Relaxed surfaces of Bi2S3 (Pnma)

Miller indices refer to the conventional cell with roughly a = 11.7 Å, b = 4.0 Å, c = 11.2 Å. A slab's termination, or an adsorbate's site, needn't be the most stable one. Unless it was free, the lattice is the bulk crystal's, which may come from another functional.

A (013) slab (32 Bi and 48 S atoms), relaxed in r2SCAN:
80
Lattice="11.6548 0 0 0 16.4027 0 0 0 23.8926" pbc="T T F"
S 3.204 7.587 7.365
S 2.624 15.788 7.365
S 6.803 1.855 7.529
S 10.679 10.057 7.529
Bi 1.841 1.842 7.633
S 0.521 4.622 7.592
Bi 11.556 7.571 7.617
Bi 3.986 10.043 7.633
S 5.307 12.823 7.592
Bi 5.926 15.772 7.617
S 11.083 1.215 8.244
S 6.399 9.417 8.244
S 9.213 6.62 8.307
S 8.269 14.821 8.307
S 4.111 4.205 8.359
S 1.716 12.406 8.359
Bi 5.307 6.452 8.484
Bi 0.521 14.654 8.484
Bi 9.998 3.731 8.612
Bi 7.484 11.933 8.612
Bi 5.908 2.556 9.798
Bi 11.574 10.757 9.798
Bi 1.883 4.796 10.059
Bi 3.945 12.997 10.059
S 2.385 2.158 10.187
S 0.515 7.609 10.151
S 3.442 10.36 10.187
S 5.312 15.81 10.151
S 7.192 4.824 10.326
S 10.291 13.026 10.326
S 4.388 7.082 10.833
S 1.44 15.283 10.833
Bi 9.672 7.045 10.853
Bi 7.81 15.246 10.853
S 8.272 1.416 10.993
S 11.002 4.105 10.958
S 9.21 9.618 10.993
S 6.48 12.307 10.958
Bi 0.077 1.165 11.25
Bi 5.751 9.366 11.25
Bi 5.904 5.271 12.643
Bi 11.578 13.473 12.643
S 5.175 2.331 12.934
S 2.444 5.02 12.9
S 0.653 10.532 12.934
S 3.383 13.222 12.9
Bi 1.983 7.593 13.039
Bi 3.845 15.794 13.039
S 7.267 7.556 13.059
S 10.215 15.757 13.059
S 1.364 1.612 13.566
S 4.463 9.813 13.566
S 8.212 4.278 13.706
S 11.139 7.029 13.742
S 9.27 12.479 13.706
S 6.343 15.23 13.742
Bi 7.71 1.64 13.833
Bi 9.772 9.842 13.833
Bi 0.08 3.881 14.094
Bi 5.747 12.082 14.094
Bi 4.17 2.705 15.28
Bi 1.657 10.906 15.28
Bi 6.348 8.185 15.409
Bi 11.134 16.387 15.409
S 9.938 2.232 15.533
S 7.544 10.433 15.533
S 5.256 5.221 15.648
S 2.441 8.018 15.586
S 0.572 13.422 15.648
S 3.386 16.219 15.586
S 6.348 1.815 16.3
Bi 7.669 4.595 16.26
Bi 0.098 7.067 16.276
S 11.134 10.016 16.3
Bi 9.814 12.796 16.26
Bi 5.729 15.268 16.276
S 0.975 4.581 16.364
S 4.852 12.783 16.364
S 8.451 7.051 16.528
S 9.031 15.252 16.528

A (112) slab (32 Bi and 48 S atoms), relaxed in r2SCAN:
80
Lattice="12.3224 0 0 -2.598 13.5006 0 0 0 27.4845" pbc="T T F"
S -0.464 9.239 7.232
S 0.927 5.953 7.921
Bi -0.505 11.628 8.039
S 11.634 3.264 8.534
Bi 1.472 8.287 8.688
S 8.708 13.226 8.712
S 2.584 1.291 8.803
Bi 9.655 1.628 8.879
Bi 10.532 5.547 8.866
S 8.045 4.433 8.96
S 8.495 8.163 9.101
S 1.771 11.518 9.206
Bi 6.507 6.609 9.427
Bi 2.459 4.194 9.634
S 4.922 9.206 9.596
Bi 7.023 10.828 9.568
S 5.249 12.831 9.89
Bi 4.642 0.585 10.15
S -1.652 11.363 10.411
S 3.181 6.621 10.679
Bi 0.733 0.526 10.778
S 4.881 3.494 10.778
S -0.097 8.261 10.8
S 9.971 1.96 11.448
S 10.392 5.539 11.542
Bi 8.2 3.868 11.843
Bi 9.262 7.98 11.788
Bi 0.542 10.607 11.83
S 1.389 3.432 11.944
S 6.912 6.694 11.987
S 7.243 10.361 12.149
S 3.134 0.185 12.214
Bi 4.886 9.059 12.195
Bi 5.788 13.151 12.39
Bi 1.52 6.432 12.647
S 3.775 11.406 12.841
S 6.643 1.537 12.998
Bi 3.754 3.057 13.105
S 11.955 0.033 13.414
S -1.366 10.314 13.723
S 1.998 8.778 13.761
S 3.597 5.558 14.07
Bi 11.798 2.534 14.38
S 8.908 4.054 14.487
S 9.179 7.685 14.643
Bi -0.888 12.659 14.837
Bi 7.166 5.94 15.095
S 0.096 5.405 15.27
S 5.711 8.73 15.335
Bi 8.068 10.032 15.289
S 1.841 2.159 15.54
S 6.042 12.397 15.497
Bi 7.352 1.722 15.642
Bi 0.089 8.484 15.655
Bi 3.692 11.111 15.697
S 5.16 0.051 15.943
S 5.581 3.631 16.036
S 10.671 2.097 16.706
Bi 2.497 5.065 16.706
S 0.728 10.83 16.684
S 9.773 12.47 16.805
S 2.283 7.728 17.073
Bi 10.909 5.005 17.334
S 7.705 6.261 17.594
Bi 0.771 1.397 17.851
Bi 5.931 8.263 17.916
S 8.032 9.885 17.889
Bi 6.447 12.482 18.058
S -1.139 7.574 18.278
S 4.459 10.928 18.383
S 7.507 1.158 18.524
Bi 5.02 0.043 18.619
Bi 5.897 3.963 18.606
S 0.645 4.3 18.682
S 4.246 5.866 18.772
Bi -0.84 10.804 18.797
S 3.918 2.327 18.951
Bi 1.137 7.464 19.445
S -0.295 13.138 19.564
S 1.096 9.853 20.253

A (011) slab (24 Bi and 36 S atoms), relaxed in r2SCAN:
60
Lattice="11.6548 0 0 0 11.8742 0 0 0 24.8432" pbc="T T F"
S 0.8 3.164 7.149
S 5.027 9.101 7.149
S 4.414 2.193 7.681
S 1.413 8.13 7.681
Bi 10.154 2.243 7.808
Bi 7.328 8.18 7.808
S 3.304 5.492 8.431
S 2.523 11.429 8.431
Bi 0.667 5.547 8.531
Bi 5.161 11.485 8.531
S 9.353 4.44 8.818
S 8.129 10.377 8.818
Bi 5.775 3.797 9.082
Bi 0.052 9.734 9.082
Bi 2.111 1.922 9.4
Bi 3.717 7.859 9.4
S 11.135 1.142 9.893
S 6.347 7.079 9.893
S 7.287 1.791 9.973
S 10.195 7.728 9.973
S 0.614 4.46 11.063
S 5.213 10.397 11.063
S 4.404 3.543 11.261
Bi 9.812 3.521 11.347
S 1.424 9.48 11.261
Bi 7.67 9.458 11.347
S 2.467 0.998 12.14
S 3.36 6.935 12.14
Bi 6.091 1.213 12.194
Bi 11.392 7.15 12.194
Bi 5.564 5.527 12.65
Bi 0.263 11.465 12.65
S 9.188 5.742 12.703
S 8.295 11.679 12.703
Bi 1.843 3.219 13.496
Bi 3.985 9.156 13.496
S 7.251 3.197 13.582
S 10.231 9.134 13.582
S 11.04 2.28 13.78
S 6.442 8.217 13.78
S 4.368 4.949 14.871
S 0.52 5.598 14.95
S 1.459 10.886 14.871
S 5.307 11.535 14.95
Bi 9.544 4.818 15.443
Bi 7.938 10.755 15.443
Bi 5.88 2.943 15.761
Bi 11.603 8.88 15.761
S 2.302 2.3 16.025
S 3.526 8.237 16.025
Bi 10.988 1.193 16.313
Bi 6.494 7.13 16.313
S 8.35 1.248 16.412
S 9.132 7.185 16.412
Bi 1.501 4.497 17.036
Bi 4.327 10.434 17.036
S 7.241 4.547 17.162
S 10.242 10.484 17.162
S 10.855 3.576 17.694
S 6.627 9.513 17.694

A (012) slab (32 Bi and 48 S atoms), relaxed in r2SCAN:
80
Lattice="11.6548 0 0 0 13.7483 0 0 0 27.5154" pbc="T T F"
S 5.335 11.921 7.204
S 2.626 1.2 7.739
S 1.593 11.472 7.827
Bi 5.95 1.136 7.927
Bi 7.571 11.296 8.255
S 8.295 0.033 8.414
S 6.931 3.546 8.396
Bi 1.91 3.554 8.426
Bi 0.455 13.586 8.585
S 11.127 2.933 8.925
S 0.646 6.457 8.873
S 3.32 9.09 9.205
Bi 3.815 11.611 9.389
Bi 0.182 9.258 9.485
S 4.245 5.777 9.618
Bi 10.09 5.421 9.674
S 9.346 8.214 9.953
S 10.397 11.614 10.07
Bi 5.433 7.955 10.248
S 5.327 0.745 10.391
S 6.452 11.003 10.529
Bi 5.927 3.835 10.714
S 1.4 0.09 11.011
S 2.42 3.448 11.005
Bi 7.657 13.635 11.313
Bi 1.986 6.082 11.371
S 7.291 5.971 11.645
Bi 0.07 2.256 11.785
S 8.277 2.507 11.766
S 11.063 5.282 12.065
S 0.574 8.803 12.077
Bi 11.436 11.782 12.444
Bi 9.733 8.04 12.547
S 3.313 11.5 12.528
S 4.396 8.07 12.623
Bi 3.894 0.221 13.156
S 9.216 10.539 13.336
S 10.23 0.207 13.358
Bi 5.476 10.36 13.471
S 6.371 13.291 13.66
S 5.284 3.009 13.855
Bi 6.179 5.939 14.044
S 1.425 2.344 14.158
S 2.439 5.761 14.18
Bi 7.761 2.33 14.359
S 7.259 8.23 14.893
S 8.341 4.799 14.987
Bi 1.922 8.26 14.968
Bi 0.218 4.517 15.072
S 11.081 7.497 15.439
S 0.592 11.017 15.45
S 3.378 0.045 15.749
Bi 11.585 0.296 15.731
S 4.364 10.329 15.87
Bi 9.668 10.217 16.145
Bi 3.998 2.664 16.203
S 10.254 2.461 16.504
S 9.235 12.852 16.511
Bi 5.728 12.465 16.802
S 5.203 5.296 16.986
S 6.328 1.806 17.125
Bi 6.222 8.345 17.267
S 1.258 4.686 17.446
S 2.309 8.085 17.562
Bi 1.565 10.879 17.842
S 7.41 10.523 17.897
Bi 11.473 7.042 18.03
Bi 7.84 4.689 18.126
S 8.335 7.21 18.311
S 11.009 9.842 18.642
S 0.528 13.367 18.591
Bi 11.2 2.713 18.93
S 3.36 2.518 19.101
Bi 9.745 12.746 19.09
S 4.724 12.754 19.12
Bi 4.084 5.003 19.26
Bi 5.705 1.416 19.589
S 10.062 4.827 19.689
S 9.029 1.351 19.777
S 6.32 4.379 20.312

A (111) slab (24 Bi and 36 S atoms), relaxed in r2SCAN with the first 24 atoms held:
60
Lattice="11.8742 0 0 1.348 12.2484 0 0 0 24.6954" pbc="T T F"
S 4.928 3.897 10.29
S 10.109 4.799 10.297
S 8.248 1.657 10.814
S 1.554 2.559 10.821
Bi 1.752 9.479 10.899
S 12.199 11.751 11.097
S 4.172 7.651 11.219
S 4.914 0.387 11.383
S 10.865 8.386 11.741
Bi 2.557 4.701 11.891
Bi 10.667 2.953 12.143
Bi 9.863 10.749 12.127
Bi 6.341 2.345 12.552
Bi 8.494 6.797 12.568
Bi 2.577 0.596 12.805
S 7.492 9.16 12.955
S 12.094 4.911 13.313
S 2.311 9.895 13.477
S 6.157 5.795 13.598
Bi 4.73 8.067 13.796
S 3.58 2.739 13.874
S 8.761 3.64 13.881
S 6.9 0.499 14.399
S 0.206 1.4 14.406
S 2.767 3.664 7.202
S 9.724 2.521 7.421
Bi 3.12 10.633 7.532
S 0.558 0.891 7.719
S 6.281 1.599 7.687
S 4.91 8.564 7.71
S 12.668 9.667 7.983
Bi 12.219 3.486 8.546
Bi 3.803 5.601 8.507
Bi 11.495 12.16 8.507
Bi 7.862 3.375 8.89
Bi 4.169 1.732 9.017
Bi 9.886 8.035 9.312
S 8.985 10.373 9.402
S 1.566 6 9.72
S 7.553 7.008 9.961
Bi 5.917 9.208 9.952
S 3.667 11.078 10.027
S 2.815 6.468 14.669
Bi 12.44 8.338 14.744
S 10.804 10.538 14.734
S 4.916 11.546 14.975
S 9.371 7.173 15.294
Bi 8.471 9.511 15.383
Bi 0.965 3.565 15.679
Bi 9.147 1.922 15.805
Bi 4.79 1.811 16.149
Bi 6.861 5.386 16.189
Bi 2.679 11.945 16.189
S 5.689 7.879 16.712
S 10.727 3.699 17.008
S 4.576 4.407 16.976
S 1.572 8.982 16.985
Bi 3.362 6.913 17.164
S 7.284 2.776 17.274
S 2.367 1.633 17.493

A (110) slab (24 Bi and 36 S atoms), relaxed in r2SCAN with the first 24 atoms held:
60
Lattice="11.1799 0 0 0 12.3224 0 0 0 26.7311" pbc="T T F"
S 1.433 9.524 11.293
Bi 7.53 9.835 11.4
Bi 1.94 4.102 11.547
S 7.023 4.413 11.654
S 4.96 11.388 11.933
Bi 0.369 11.764 12.062
S 3.455 6.205 12.269
S 7.725 0.922 12.57
Bi 10.811 7.685 12.777
S 6.22 8.061 12.906
S 4.156 2.714 13.185
Bi 9.24 3.024 13.292
Bi 3.65 9.614 13.439
S 9.746 9.925 13.546
S 0.63 4.577 13.825
Bi 5.221 4.953 13.954
S 2.135 11.716 14.161
S 9.045 6.434 14.462
Bi 5.959 0.875 14.669
S 10.549 1.251 14.798
S 1.433 8.225 15.077
Bi 7.53 8.536 15.184
Bi 1.94 2.803 15.331
S 7.023 3.114 15.438
S 11.132 3.509 7.542
S 1.633 10.685 7.529
Bi 1.667 5.411 7.994
Bi 0.494 0.461 8.453
S 7.746 2.075 8.751
S 3.19 7.917 8.809
S 3.758 4.291 9.046
Bi 0.048 9.073 9.124
S 6.258 9.209 9.218
Bi 9.303 4.004 9.385
Bi 3.92 10.374 9.535
S 9.894 11.23 9.657
Bi 4.926 6.481 10.081
S 0.516 5.908 10.214
S 2.155 0.648 10.4
S 9.138 7.849 10.641
Bi 6.151 2.168 10.808
S 10.569 2.516 11.098
S 4.979 10.123 15.633
Bi 0.562 10.471 15.923
S 3.548 4.79 16.09
S 7.745 11.99 16.331
S 6.106 6.73 16.517
Bi 10.515 6.157 16.65
S 4.304 1.408 17.074
Bi 9.51 2.264 17.196
Bi 3.713 8.634 17.347
S 0.668 3.429 17.513
Bi 5.638 3.565 17.607
S 9.348 8.347 17.685
S 8.78 4.721 17.922
S 2.156 10.563 17.98
Bi 6.084 12.178 18.278
Bi 7.257 7.228 18.737
S 7.223 1.954 19.202
S 5.542 9.13 19.189
